Relaxed structures from a DFT study of these cases:
- a 2-atom Ta cluster on hydroxylated α-Al2O3(0001), with 15.3 bridging OH per nm²
- a single Ta adatom on hydroxylated α-Al2O3(0001), with 15.3 bridging OH per nm²
- a 3-atom Ta cluster on hydroxylated α-Al2O3(0001), with 15.3 bridging OH per nm²
- a 4-atom Ta cluster on hydroxylated α-Al2O3(0001), with 15.3 bridging OH per nm²
- a 5-atom Ta cluster on hydroxylated α-Al2O3(0001), with 15.3 bridging OH per nm²
- a 6-atom Ta cluster on hydroxylated α-Al2O3(0001), with 15.3 bridging OH per nm²

They can include metastable forms and reference structures, such as a clean host or a free molecule. Learned potentials proposed many of the starting structures, and made any amorphous part.

A slab (Al49H21O84Ta5, net moment 1 μB), relaxed in r2SCAN+rVV10 with the first 35 atoms held:
159
Lattice="12.5758 0 0 -6.2879 10.891 0 0 0 26" pbc="T T F"
Al 0.001 0 2
Al 8.085 1.556 2
Al 3.594 3.112 2
Al -0.897 4.668 2
Al 7.187 6.224 2
Al 2.696 7.78 2
Al -1.796 9.336 2
O 11.002 0.59 2.137
O 1.299 1.069 2.137
O 3.871 1.453 2.137
O 6.511 2.146 2.137
O 9.383 2.625 2.137
O -0.621 3.009 2.137
O 2.019 3.702 2.137
O 4.892 4.181 2.137
O 7.464 4.565 2.137
O -2.472 5.258 2.137
O 0.401 5.737 2.137
O 2.972 6.121 2.137
O 5.612 6.814 2.137
O -4.091 7.293 2.137
O -1.519 7.677 2.137
O 1.121 8.369 2.137
O 3.994 8.848 2.137
O 6.565 9.233 2.137
O -3.37 9.925 2.137
O -0.498 10.404 2.137
O 2.074 10.788 2.137
Al 5.39 1.038 3.002
Al 0.899 2.594 3.002
Al 8.984 4.149 3.002
Al 4.492 5.705 3.002
Al 0.001 7.261 3.002
Al -4.49 8.817 3.002
Al 3.594 10.373 3.002
Al 2.698 0.519 3.277
Al 10.778 2.076 3.281
Al 6.289 3.631 3.283
Al 1.798 5.189 3.283
Al -2.694 6.741 3.282
Al 5.388 8.296 3.281
Al 0.9 9.854 3.284
O 4.28 0.062 4.278
O 6.789 0.558 4.283
O 9.597 0.934 4.284
O -0.217 1.622 4.274
O 2.298 2.113 4.276
O 5.108 2.488 4.276
O 7.869 3.176 4.281
O 10.384 3.67 4.283
O 0.608 4.042 4.281
O 3.38 4.735 4.276
O 5.891 5.228 4.279
O 8.699 5.598 4.279
O -1.115 6.29 4.283
O 1.398 6.783 4.28
O 4.208 7.157 4.279
O 6.972 7.841 4.275
O -3.092 8.338 4.275
O -0.283 8.714 4.282
O 2.478 9.401 4.281
O 4.988 9.899 4.276
O -4.772 10.267 4.273
Al 3.597 3.116 5.146
Al -1.793 9.331 5.149
Al -6.287 10.888 5.128
Al 8.085 1.557 5.159
Al -0.902 4.671 5.159
Al 7.187 6.219 5.155
Al 2.696 7.779 5.157
Al 5.4 1.038 5.611
Al 0.896 2.603 5.603
Al 8.977 4.154 5.614
Al 4.492 5.706 5.618
Al 0 7.259 5.619
Al -4.495 8.803 5.597
Al 3.586 10.375 5.617
O 1.094 0.958 6.449
O 2.21 3.598 6.44
O 6.546 9.446 6.43
O 8.361 0.124 6.473
O 11.189 0.502 6.478
O 3.879 1.666 6.45
O 6.697 2.032 6.473
O 9.19 2.521 6.467
O -0.617 3.209 6.491
O 4.71 4.069 6.465
O 7.461 4.787 6.469
O -2.286 5.139 6.474
O 0.214 5.621 6.467
O 2.974 6.346 6.467
O 5.797 6.704 6.472
O 8.3 7.182 6.459
O -1.521 7.9 6.468
O 1.301 8.259 6.472
O 3.801 8.744 6.463
O -3.175 9.818 6.451
O -0.689 10.307 6.494
Al 2.698 0.529 7.313
Al 10.746 2.083 7.378
Al 6.288 3.624 7.408
Al 1.805 5.18 7.391
Al -2.697 6.739 7.411
Al 5.368 8.288 7.4
Al 0.91 9.855 7.415
Al 8.061 1.573 7.74
Al 3.578 3.131 7.718
Al -0.909 4.691 7.738
Al 7.171 6.235 7.725
Al 2.664 7.793 7.733
Al -1.789 9.344 7.721
Al 6.264 10.877 7.677
H -4.659 9.366 8.358
O 2.41 1.982 8.476
O 6.799 7.797 8.547
O -4.733 10.34 8.482
O 6.939 0.446 8.621
O 9.628 1.112 8.569
H 0.403 2.167 8.554
O 5.102 2.637 8.569
O 7.66 3.096 8.63
O -2.022 3.532 8.596
O 0.631 4.193 8.568
O 3.164 4.64 8.619
O 6.034 5.109 8.606
O 8.703 5.777 8.589
O -1.329 6.205 8.626
O 1.536 6.657 8.601
O 4.198 7.339 8.593
O -2.956 8.253 8.572
O -0.269 8.885 8.58
O 2.276 9.319 8.627
O 5.134 9.793 8.562
H 8.397 3.727 8.665
H 3.913 5.257 8.678
H -0.587 6.828 8.685
H 3.04 9.919 8.658
O -2.282 10.837 8.714
H 4.724 0.603 8.794
O -0.287 1.492 8.756
H 7.281 0.18 9.478
H 9.781 1.275 9.501
H 2.409 1.837 9.457
H 5.23 2.861 9.492
H -1.798 3.336 9.508
H 0.825 4.406 9.482
H 6.363 4.854 9.471
H 8.85 6.053 9.497
H 1.884 6.4 9.458
H 4.332 7.634 9.499
H 6.76 7.922 9.513
H -2.802 8.081 9.512
H -0.131 9.069 9.509
H 5.42 9.659 9.491
Ta -3.935 10.541 10.53
Ta 0.431 1.176 10.933
Ta 6.208 9.824 12
Ta -4.153 8.722 12.334
Ta 1.819 0.284 13.039

A slab (Al49H21O84Ta5, net moment 1 μB), relaxed in r2SCAN+rVV10 with the first 35 atoms held:
159
Lattice="12.5758 0 0 -6.2879 10.891 0 0 0 26" pbc="T T F"
Al 0.001 0 2
Al 8.085 1.556 2
Al 3.594 3.112 2
Al -0.897 4.668 2
Al 7.187 6.224 2
Al 2.696 7.78 2
Al -1.796 9.336 2
O 11.002 0.59 2.137
O 1.299 1.069 2.137
O 3.871 1.453 2.137
O 6.511 2.146 2.137
O 9.383 2.625 2.137
O -0.621 3.009 2.137
O 2.019 3.702 2.137
O 4.892 4.181 2.137
O 7.464 4.565 2.137
O -2.472 5.258 2.137
O 0.401 5.737 2.137
O 2.972 6.121 2.137
O 5.612 6.814 2.137
O -4.091 7.293 2.137
O -1.519 7.677 2.137
O 1.121 8.369 2.137
O 3.994 8.848 2.137
O 6.565 9.233 2.137
O -3.37 9.925 2.137
O -0.498 10.404 2.137
O 2.074 10.788 2.137
Al 5.39 1.038 3.002
Al 0.899 2.594 3.002
Al 8.984 4.149 3.002
Al 4.492 5.705 3.002
Al 0.001 7.261 3.002
Al -4.49 8.817 3.002
Al 3.594 10.373 3.002
Al 2.696 0.522 3.28
Al 10.778 2.076 3.28
Al 6.288 3.63 3.287
Al 1.798 5.186 3.284
Al -2.693 6.74 3.281
Al 5.39 8.296 3.28
Al 0.9 9.856 3.281
O 4.275 0.066 4.278
O 6.788 0.562 4.279
O 9.595 0.934 4.276
O -0.216 1.625 4.266
O 2.3 2.116 4.276
O 5.104 2.488 4.284
O 7.869 3.179 4.285
O 10.383 3.672 4.279
O 0.613 4.043 4.281
O 3.381 4.731 4.284
O 5.892 5.229 4.287
O 8.7 5.603 4.284
O -1.113 6.286 4.281
O 1.4 6.781 4.277
O 4.211 7.153 4.281
O 6.972 7.84 4.28
O -3.094 8.339 4.279
O -0.284 8.712 4.273
O 2.478 9.4 4.274
O 4.992 9.894 4.269
O -4.773 10.265 4.275
Al -0.003 0.006 5.12
Al 2.696 7.778 5.147
Al -1.793 9.337 5.131
Al 8.085 1.555 5.159
Al 3.593 3.109 5.165
Al -0.897 4.663 5.159
Al 7.19 6.223 5.155
Al 5.388 1.046 5.619
Al 0.9 2.599 5.61
Al 8.981 4.144 5.617
Al 4.489 5.699 5.621
Al 0.004 7.252 5.61
Al -4.487 8.823 5.607
Al 3.589 10.378 5.607
O 11.198 0.488 6.442
O 1.108 0.957 6.434
O -1.524 7.896 6.448
O 3.795 8.736 6.44
O 6.553 9.428 6.44
O 8.364 0.123 6.463
O 3.869 1.662 6.483
O 6.698 2.035 6.475
O 9.201 2.516 6.471
O -0.618 3.218 6.478
O 2.211 3.587 6.465
O 4.713 4.072 6.479
O 7.465 4.796 6.474
O -2.291 5.142 6.472
O 0.215 5.622 6.467
O 2.974 6.34 6.47
O 5.795 6.708 6.5
O 8.292 7.203 6.484
O 1.303 8.255 6.458
O -3.177 9.82 6.476
O -0.673 10.301 6.463
Al 2.66 0.519 7.408
Al 10.783 2.059 7.399
Al 6.293 3.628 7.412
Al 1.803 5.174 7.401
Al -2.691 6.737 7.381
Al 5.348 8.303 7.373
Al 0.923 9.857 7.399
Al 8.069 1.578 7.737
Al 3.58 3.123 7.747
Al -0.916 4.684 7.737
Al 7.173 6.233 7.73
Al 2.659 7.788 7.715
Al -1.759 9.346 7.668
Al -6.274 10.873 7.65
O -0.251 8.875 8.546
O 5.099 9.8 8.506
O 6.938 0.445 8.606
O 9.618 1.097 8.562
O 2.436 2 8.573
H 0.363 2.118 8.642
O 5.123 2.652 8.582
O 7.67 3.103 8.628
O -2.031 3.537 8.604
O 0.624 4.204 8.568
O 3.168 4.648 8.631
O 6.053 5.126 8.637
O 8.714 5.82 8.588
O -1.324 6.225 8.607
O 1.537 6.663 8.599
H -0.561 6.826 8.648
O 4.205 7.356 8.601
O -2.906 8.291 8.616
H 7.511 8.444 8.56
O 2.285 9.319 8.608
H 3.039 9.932 8.622
O -4.78 10.466 8.589
O -0.374 1.476 8.674
H 8.427 3.711 8.673
H 3.916 5.265 8.69
O 6.794 7.788 8.698
O -2.199 10.834 8.675
H 4.817 0.589 8.75
H -2.542 7.894 9.439
H 7.269 0.175 9.466
H 9.8 1.241 9.492
H 2.537 1.74 9.504
H 5.264 2.863 9.506
H -1.733 3.304 9.486
H 0.814 4.386 9.489
H 6.429 4.835 9.473
H 8.809 6.126 9.501
H 1.873 6.412 9.463
H 4.24 7.746 9.482
H -0.137 9.043 9.483
H 5.223 9.604 9.476
Ta -3.418 9.876 10.415
Ta -5.655 10.789 10.547
Ta 6.781 8.256 10.983
Ta -3.566 7.764 11.996
H -2.884 10.649 12.091
Ta -4.589 9.88 12.759

A slab (Al49H21O84Ta5, net moment 1 μB), relaxed in r2SCAN+rVV10 with the first 35 atoms held:
159
Lattice="12.5758 0 0 -6.2879 10.891 0 0 0 26" pbc="T T F"
Al 0.001 0 2
Al 8.085 1.556 2
Al 3.594 3.112 2
Al -0.897 4.668 2
Al 7.187 6.224 2
Al 2.696 7.78 2
Al -1.796 9.336 2
O 11.002 0.59 2.137
O 1.299 1.069 2.137
O 3.871 1.453 2.137
O 6.511 2.146 2.137
O 9.383 2.625 2.137
O -0.621 3.009 2.137
O 2.019 3.702 2.137
O 4.892 4.181 2.137
O 7.464 4.565 2.137
O -2.472 5.258 2.137
O 0.401 5.737 2.137
O 2.972 6.121 2.137
O 5.612 6.814 2.137
O -4.091 7.293 2.137
O -1.519 7.677 2.137
O 1.121 8.369 2.137
O 3.994 8.848 2.137
O 6.565 9.233 2.137
O -3.37 9.925 2.137
O -0.498 10.404 2.137
O 2.074 10.788 2.137
Al 5.39 1.038 3.002
Al 0.899 2.594 3.002
Al 8.984 4.149 3.002
Al 4.492 5.705 3.002
Al 0.001 7.261 3.002
Al -4.49 8.817 3.002
Al 3.594 10.373 3.002
Al 2.695 0.522 3.282
Al 10.78 2.073 3.278
Al 6.287 3.63 3.284
Al 1.8 5.186 3.282
Al -2.693 6.742 3.279
Al 5.389 8.299 3.281
Al 0.901 9.855 3.282
O 4.274 0.065 4.288
O 6.784 0.559 4.282
O 9.592 0.934 4.272
O -0.216 1.623 4.267
O 2.303 2.115 4.277
O 5.104 2.488 4.286
O 7.866 3.179 4.283
O 10.38 3.671 4.273
O 0.618 4.044 4.274
O 3.381 4.733 4.283
O 5.891 5.227 4.285
O 8.7 5.605 4.283
O -1.114 6.29 4.283
O 1.4 6.782 4.278
O 4.212 7.153 4.282
O 6.974 7.84 4.278
O -3.09 8.341 4.288
O -0.284 8.712 4.285
O 2.476 9.4 4.275
O 4.99 9.893 4.266
O -4.769 10.265 4.282
Al 12.566 0.001 5.144
Al -0.892 4.659 5.144
Al 7.184 6.223 5.148
Al 8.085 1.552 5.159
Al 3.593 3.115 5.164
Al 2.698 7.779 5.153
Al -1.79 9.339 5.152
Al 5.391 1.045 5.618
Al 0.898 2.593 5.608
Al 8.975 4.136 5.606
Al 4.492 5.704 5.624
Al 0.011 7.256 5.612
Al -4.494 8.834 5.607
Al 3.587 10.376 5.607
O 11.185 0.481 6.435
O 1.101 0.955 6.429
O -0.625 3.23 6.45
O 3.794 8.736 6.442
O 6.55 9.435 6.439
O 8.358 0.125 6.457
O 3.87 1.658 6.488
O 6.694 2.039 6.476
O 9.197 2.517 6.462
O 2.212 3.587 6.459
O 4.712 4.073 6.48
O 7.467 4.802 6.465
O -2.283 5.132 6.453
O 0.217 5.622 6.464
O 2.974 6.341 6.471
O 5.806 6.711 6.493
O 8.304 7.212 6.479
O -1.524 7.894 6.475
O 1.306 8.256 6.463
O -3.162 9.808 6.507
O -0.683 10.306 6.487
Al -2.692 6.699 7.306
Al 2.646 0.529 7.376
Al 10.783 2.063 7.388
Al 6.295 3.637 7.41
Al 1.808 5.175 7.397
Al 5.349 8.314 7.382
Al 0.932 9.861 7.402
Al 12.544 0.009 7.714
Al 8.071 1.585 7.739
Al -0.906 4.651 7.72
Al 7.183 6.245 7.723
Al 2.674 7.791 7.73
Al -1.77 9.357 7.725
Al 3.569 3.121 7.752
O 8.747 5.814 8.548
H 7.482 8.525 8.516
O 5.114 9.781 8.537
O -4.753 10.395 8.476
O 6.947 0.454 8.616
H 4.847 0.675 8.618
O 9.614 1.105 8.552
O -0.428 1.534 8.588
O 2.416 1.982 8.56
H 0.328 2.139 8.649
O 5.119 2.66 8.586
O 7.669 3.112 8.621
O -2.054 3.56 8.591
O 0.632 4.202 8.556
O 3.164 4.647 8.632
O 6.072 5.139 8.64
O -1.249 6.219 8.604
H -0.407 6.718 8.571
O 1.53 6.666 8.598
O 4.218 7.342 8.592
O -0.228 8.895 8.554
O 2.295 9.324 8.611
H 3.07 9.912 8.644
O 4.132 0.005 8.73
H 8.434 3.711 8.666
H 3.907 5.27 8.699
O 6.816 7.815 8.667
O -2.73 8.177 8.791
H -2.013 7.537 9.065
H 7.305 0.174 9.463
H 9.842 1.217 9.476
H 2.461 1.754 9.507
H 5.242 2.876 9.512
H -1.752 3.298 9.464
H 0.82 4.34 9.485
H 6.447 4.831 9.471
H 8.831 6.079 9.479
H 1.848 6.419 9.47
H 4.332 7.685 9.49
H -0.095 9.066 9.492
H 5.375 9.589 9.481
H -4.659 10.461 9.463
Ta -2.415 10.752 10.925
Ta 7.016 8.029 10.971
Ta -3.137 8.44 10.965
Ta 5.679 9.702 11.978
Ta -4.604 10.383 12.068

A slab (Al49H21O84Ta5, net moment 1 μB), relaxed in r2SCAN+rVV10 with the first 35 atoms held:
159
Lattice="12.5758 0 0 -6.2879 10.891 0 0 0 26" pbc="T T F"
Al 0.001 0 2
Al 8.085 1.556 2
Al 3.594 3.112 2
Al -0.897 4.668 2
Al 7.187 6.224 2
Al 2.696 7.78 2
Al -1.796 9.336 2
O 11.002 0.59 2.137
O 1.299 1.069 2.137
O 3.871 1.453 2.137
O 6.511 2.146 2.137
O 9.383 2.625 2.137
O -0.621 3.009 2.137
O 2.019 3.702 2.137
O 4.892 4.181 2.137
O 7.464 4.565 2.137
O -2.472 5.258 2.137
O 0.401 5.737 2.137
O 2.972 6.121 2.137
O 5.612 6.814 2.137
O -4.091 7.293 2.137
O -1.519 7.677 2.137
O 1.121 8.369 2.137
O 3.994 8.848 2.137
O 6.565 9.233 2.137
O -3.37 9.925 2.137
O -0.498 10.404 2.137
O 2.074 10.788 2.137
Al 5.39 1.038 3.002
Al 0.899 2.594 3.002
Al 8.984 4.149 3.002
Al 4.492 5.705 3.002
Al 0.001 7.261 3.002
Al -4.49 8.817 3.002
Al 3.594 10.373 3.002
Al 2.697 0.519 3.277
Al 10.779 2.076 3.28
Al 6.289 3.632 3.281
Al 1.798 5.188 3.283
Al -2.694 6.741 3.282
Al 5.389 8.296 3.282
Al 0.9 9.853 3.282
O 4.279 0.06 4.28
O 6.789 0.557 4.283
O 9.597 0.934 4.283
O -0.218 1.622 4.274
O 2.297 2.111 4.274
O 5.107 2.488 4.275
O 7.869 3.178 4.282
O 10.381 3.67 4.281
O 0.607 4.043 4.279
O 3.382 4.737 4.273
O 5.892 5.228 4.28
O 8.699 5.6 4.28
O -1.115 6.29 4.284
O 1.399 6.782 4.282
O 4.209 7.157 4.28
O 6.971 7.842 4.279
O -3.092 8.337 4.28
O -0.282 8.713 4.282
O 2.478 9.402 4.281
O 4.989 9.899 4.278
O -4.771 10.267 4.277
Al 0.001 0 5.134
Al 3.595 3.116 5.144
Al -1.792 9.33 5.15
Al 8.086 1.557 5.155
Al -0.902 4.668 5.159
Al 7.186 6.22 5.156
Al 2.698 7.779 5.158
Al 5.398 1.038 5.609
Al 0.895 2.604 5.607
Al 8.978 4.154 5.614
Al 4.491 5.705 5.618
Al 0.002 7.256 5.619
Al -4.496 8.807 5.603
Al 3.588 10.374 5.617
O 1.089 0.957 6.448
O 3.877 1.664 6.445
O 2.216 3.604 6.428
O 6.551 9.45 6.441
O 8.361 0.124 6.471
O 11.185 0.499 6.48
O 6.696 2.034 6.469
O 9.191 2.523 6.47
O -0.627 3.208 6.48
O 4.712 4.07 6.464
O 7.462 4.788 6.471
O -2.287 5.138 6.475
O 0.212 5.618 6.468
O 2.975 6.345 6.471
O 5.797 6.703 6.477
O 8.302 7.184 6.466
O -1.519 7.901 6.469
O 1.303 8.257 6.471
O 3.802 8.743 6.463
O -3.177 9.813 6.468
O -0.689 10.306 6.491
Al 2.694 0.533 7.319
Al 10.752 2.078 7.387
Al 6.285 3.626 7.405
Al 1.804 5.177 7.398
Al -2.692 6.74 7.399
Al 5.369 8.295 7.401
Al 0.912 9.854 7.409
Al 8.055 1.574 7.73
Al 3.574 3.125 7.714
Al -0.908 4.686 7.74
Al 7.172 6.236 7.728
Al 2.666 7.789 7.735
Al -1.787 9.347 7.724
Al 6.266 10.88 7.69
O 2.404 1.98 8.459
O 0.635 4.196 8.543
O 6.807 7.804 8.544
H -4.644 9.419 8.47
O -4.72 10.397 8.525
O 6.936 0.445 8.617
O 9.611 1.114 8.581
H 0.377 2.147 8.616
O 5.106 2.636 8.559
O 7.662 3.096 8.631
O -2.019 3.533 8.615
O 3.166 4.635 8.623
O 6.04 5.11 8.617
O 8.71 5.774 8.582
O -1.328 6.208 8.627
O 1.53 6.659 8.596
O 4.2 7.342 8.605
O -2.936 8.25 8.613
O -0.264 8.883 8.579
O 2.276 9.319 8.628
O 5.138 9.788 8.569
H 8.405 3.721 8.657
H 3.916 5.249 8.688
H -0.565 6.808 8.672
H 3.04 9.921 8.663
O -2.262 10.842 8.715
H 4.745 0.61 8.784
O -0.333 1.483 8.755
H 7.29 0.182 9.47
H 9.706 1.378 9.498
H 2.322 1.973 9.466
H 5.215 2.817 9.494
H -1.702 3.34 9.501
H 0.864 4.154 9.478
H 6.39 4.813 9.461
H 8.887 6.011 9.493
H 1.836 6.375 9.46
H 4.302 7.691 9.496
H -2.618 7.973 9.477
H 6.689 7.95 9.499
H -0.093 9.085 9.499
H 5.385 9.694 9.521
Ta -3.858 10.791 10.57
Ta 0.145 1.016 11.037
Ta 2.205 2.176 11.898
Ta 6.797 9.498 11.897
Ta 1.768 0.165 13.205

A slab (Al49H21O84Ta5, net moment 3 μB), relaxed in r2SCAN+rVV10 with the first 35 atoms held:
159
Lattice="12.5758 0 0 -6.2879 10.891 0 0 0 26" pbc="T T F"
Al 0.001 0 2
Al 8.085 1.556 2
Al 3.594 3.112 2
Al -0.897 4.668 2
Al 7.187 6.224 2
Al 2.696 7.78 2
Al -1.796 9.336 2
O 11.002 0.59 2.137
O 1.299 1.069 2.137
O 3.871 1.453 2.137
O 6.511 2.146 2.137
O 9.383 2.625 2.137
O -0.621 3.009 2.137
O 2.019 3.702 2.137
O 4.892 4.181 2.137
O 7.464 4.565 2.137
O -2.472 5.258 2.137
O 0.401 5.737 2.137
O 2.972 6.121 2.137
O 5.612 6.814 2.137
O -4.091 7.293 2.137
O -1.519 7.677 2.137
O 1.121 8.369 2.137
O 3.994 8.848 2.137
O 6.565 9.233 2.137
O -3.37 9.925 2.137
O -0.498 10.404 2.137
O 2.074 10.788 2.137
Al 5.39 1.038 3.002
Al 0.899 2.594 3.002
Al 8.984 4.149 3.002
Al 4.492 5.705 3.002
Al 0.001 7.261 3.002
Al -4.49 8.817 3.002
Al 3.594 10.373 3.002
Al 2.696 0.519 3.276
Al 10.778 2.075 3.28
Al 6.291 3.632 3.281
Al 1.798 5.19 3.283
Al -2.695 6.742 3.281
Al 5.389 8.297 3.281
Al 0.9 9.853 3.282
O 4.28 0.066 4.276
O 6.79 0.559 4.279
O 9.597 0.932 4.279
O -0.218 1.624 4.276
O 2.298 2.116 4.279
O 5.108 2.49 4.274
O 7.869 3.179 4.279
O 10.384 3.669 4.281
O 0.611 4.043 4.287
O 3.377 4.734 4.282
O 5.892 5.229 4.282
O 8.701 5.599 4.278
O -1.112 6.288 4.286
O 1.399 6.779 4.284
O 4.208 7.156 4.281
O 6.971 7.844 4.279
O -3.093 8.336 4.272
O -0.282 8.71 4.28
O 2.476 9.399 4.283
O 4.986 9.894 4.274
O -4.776 10.273 4.275
Al 3.6 3.117 5.145
Al -1.793 9.329 5.143
Al 6.279 10.887 5.133
Al 8.088 1.558 5.154
Al -0.906 4.669 5.159
Al 7.192 6.223 5.16
Al 2.696 7.777 5.16
Al 5.408 1.035 5.602
Al 0.888 2.609 5.6
Al 8.98 4.157 5.615
Al 4.5 5.713 5.62
Al -0.003 7.254 5.624
Al -4.499 8.804 5.604
Al 3.582 10.369 5.618
O 3.882 1.678 6.446
O 6.552 9.459 6.442
O -3.175 9.821 6.428
O 8.353 0.12 6.467
O 11.185 0.49 6.463
O 1.098 0.986 6.46
O 6.696 2.039 6.462
O 9.187 2.518 6.46
O -0.628 3.212 6.487
O 2.209 3.578 6.476
O 4.719 4.072 6.463
O 7.467 4.794 6.469
O -2.284 5.146 6.471
O 0.223 5.61 6.479
O 2.977 6.341 6.471
O 5.799 6.712 6.48
O 8.301 7.183 6.463
O -1.524 7.897 6.47
O 1.301 8.25 6.476
O 3.802 8.741 6.47
O -0.684 10.3 6.473
Al 2.702 0.529 7.269
Al 10.731 2.06 7.387
Al 6.31 3.639 7.406
Al 1.82 5.176 7.392
Al -2.694 6.746 7.43
Al 5.373 8.302 7.42
Al 0.904 9.849 7.415
Al 12.559 0.004 7.69
Al 8.04 1.57 7.73
Al 3.632 3.125 7.72
Al -0.916 4.681 7.728
Al 7.176 6.249 7.735
Al 2.662 7.789 7.738
Al -1.794 9.349 7.714
H -4.569 9.475 8.508
O -4.702 10.447 8.491
O 4.045 0.014 8.607
O 6.91 0.446 8.603
O 9.581 1.096 8.569
O 2.53 1.958 8.638
O 5.147 2.643 8.557
O 7.673 3.1 8.622
O 10.526 3.544 8.59
O 0.634 4.118 8.596
O 3.172 4.626 8.616
O 6.041 5.117 8.608
O 8.709 5.789 8.596
O -1.317 6.19 8.629
O 1.537 6.631 8.606
O 4.193 7.346 8.611
O 6.8 7.805 8.562
O -2.962 8.275 8.566
O -0.279 8.888 8.578
O 2.263 9.313 8.63
O 5.154 9.801 8.587
H 4.808 0.622 8.666
O -0.437 1.503 8.69
H 0.107 2.309 8.65
H 8.427 3.712 8.654
H 3.915 5.248 8.701
H -0.587 6.827 8.698
H 3.019 9.923 8.674
H 1.757 2.513 8.816
H 7.216 0.202 9.48
H 9.716 1.305 9.495
H 5.257 2.802 9.496
H -1.833 3.373 9.511
H 0.751 4.388 9.514
H 6.369 4.844 9.469
H 8.879 6.046 9.505
H 1.884 6.386 9.467
H 4.302 7.667 9.511
H 6.724 7.921 9.524
H -2.912 8.21 9.53
H -0.162 9.084 9.509
H 5.407 9.708 9.533
Ta 2.481 0.346 10.421
Ta 0.078 1.01 11.116
Ta -5.325 9.743 12.076
Ta -2.86 10.078 12.549
Ta 1.91 1.207 12.874

A slab (Al49H21O84Ta5, net moment 1 μB), relaxed in r2SCAN+rVV10 with the first 35 atoms held:
159
Lattice="12.5758 0 0 -6.2879 10.891 0 0 0 26" pbc="T T F"
Al 0.001 0 2
Al 8.085 1.556 2
Al 3.594 3.112 2
Al -0.897 4.668 2
Al 7.187 6.224 2
Al 2.696 7.78 2
Al -1.796 9.336 2
O 11.002 0.59 2.137
O 1.299 1.069 2.137
O 3.871 1.453 2.137
O 6.511 2.146 2.137
O 9.383 2.625 2.137
O -0.621 3.009 2.137
O 2.019 3.702 2.137
O 4.892 4.181 2.137
O 7.464 4.565 2.137
O -2.472 5.258 2.137
O 0.401 5.737 2.137
O 2.972 6.121 2.137
O 5.612 6.814 2.137
O -4.091 7.293 2.137
O -1.519 7.677 2.137
O 1.121 8.369 2.137
O 3.994 8.848 2.137
O 6.565 9.233 2.137
O -3.37 9.925 2.137
O -0.498 10.404 2.137
O 2.074 10.788 2.137
Al 5.39 1.038 3.002
Al 0.899 2.594 3.002
Al 8.984 4.149 3.002
Al 4.492 5.705 3.002
Al 0.001 7.261 3.002
Al -4.49 8.817 3.002
Al 3.594 10.373 3.002
Al 2.696 0.522 3.28
Al 10.779 2.076 3.279
Al 6.288 3.63 3.286
Al 1.798 5.185 3.283
Al -2.693 6.74 3.28
Al 5.39 8.297 3.279
Al 0.9 9.856 3.28
O 4.275 0.066 4.279
O 6.787 0.561 4.28
O 9.595 0.934 4.276
O -0.216 1.626 4.267
O 2.3 2.115 4.278
O 5.104 2.488 4.286
O 7.868 3.179 4.285
O 10.382 3.67 4.28
O 0.614 4.043 4.282
O 3.381 4.731 4.284
O 5.891 5.229 4.288
O 8.701 5.603 4.284
O -1.113 6.286 4.281
O 1.4 6.78 4.278
O 4.212 7.153 4.282
O 6.971 7.84 4.281
O -3.094 8.339 4.28
O -0.283 8.712 4.274
O 2.478 9.401 4.274
O 4.992 9.894 4.269
O -4.773 10.265 4.275
Al -0.004 0.006 5.121
Al 2.696 7.779 5.147
Al -1.792 9.337 5.132
Al 8.085 1.554 5.16
Al 3.593 3.109 5.166
Al -0.898 4.663 5.159
Al 7.191 6.223 5.154
Al 5.388 1.045 5.62
Al 0.899 2.6 5.611
Al 8.981 4.144 5.618
Al 4.489 5.699 5.621
Al 0.004 7.252 5.611
Al -4.487 8.823 5.608
Al 3.588 10.379 5.607
O 11.197 0.489 6.44
O 1.107 0.957 6.436
O -1.524 7.896 6.448
O 3.795 8.736 6.44
O 6.553 9.429 6.443
O 8.363 0.122 6.463
O 3.869 1.661 6.485
O 6.697 2.035 6.475
O 9.2 2.515 6.472
O -0.62 3.219 6.477
O 2.211 3.588 6.465
O 4.713 4.072 6.48
O 7.463 4.795 6.473
O -2.29 5.141 6.472
O 0.216 5.622 6.467
O 2.974 6.34 6.472
O 5.795 6.708 6.502
O 8.292 7.201 6.483
O 1.304 8.254 6.459
O -3.177 9.821 6.477
O -0.673 10.3 6.465
Al 2.659 0.518 7.412
Al 10.782 2.06 7.401
Al 6.293 3.627 7.413
Al 1.803 5.174 7.404
Al -2.69 6.737 7.385
Al 5.348 8.305 7.373
Al 0.922 9.855 7.4
Al 8.068 1.577 7.739
Al 3.581 3.122 7.749
Al -0.915 4.684 7.737
Al 7.175 6.229 7.728
Al 2.661 7.787 7.717
Al -1.759 9.344 7.67
Al -6.278 10.879 7.654
O -0.251 8.873 8.546
O 5.1 9.799 8.507
O 6.937 0.444 8.609
O 9.616 1.097 8.564
O 2.438 1.999 8.576
H 0.357 2.12 8.648
O 5.123 2.652 8.586
O 7.67 3.103 8.629
O -2.034 3.539 8.605
O 0.624 4.205 8.572
O 3.169 4.647 8.634
O 6.054 5.127 8.64
O 8.715 5.815 8.586
O -1.325 6.223 8.608
O 1.54 6.663 8.603
O 4.209 7.359 8.606
O -2.911 8.289 8.61
H 7.527 8.44 8.552
O 2.286 9.319 8.609
H 3.037 9.935 8.621
O -4.784 10.47 8.594
O -0.382 1.481 8.67
H 8.427 3.71 8.673
H 3.917 5.263 8.695
H -0.565 6.828 8.653
O 6.805 7.789 8.698
O -2.198 10.83 8.682
H 4.82 0.585 8.755
H 7.272 0.173 9.468
H 9.803 1.235 9.494
H 2.54 1.738 9.507
H 5.266 2.869 9.508
H -1.736 3.304 9.486
H 0.812 4.392 9.492
H 6.434 4.837 9.474
H 8.808 6.112 9.504
H 1.879 6.412 9.465
H 4.236 7.755 9.485
H -2.577 7.899 9.456
H -0.137 9.033 9.485
H 5.191 9.616 9.482
Ta -3.391 9.854 10.433
Ta -5.631 10.74 10.554
Ta 6.798 8.227 10.957
Ta -3.534 7.715 11.972
H -2.906 10.632 12.121
Ta -4.579 9.805 12.773
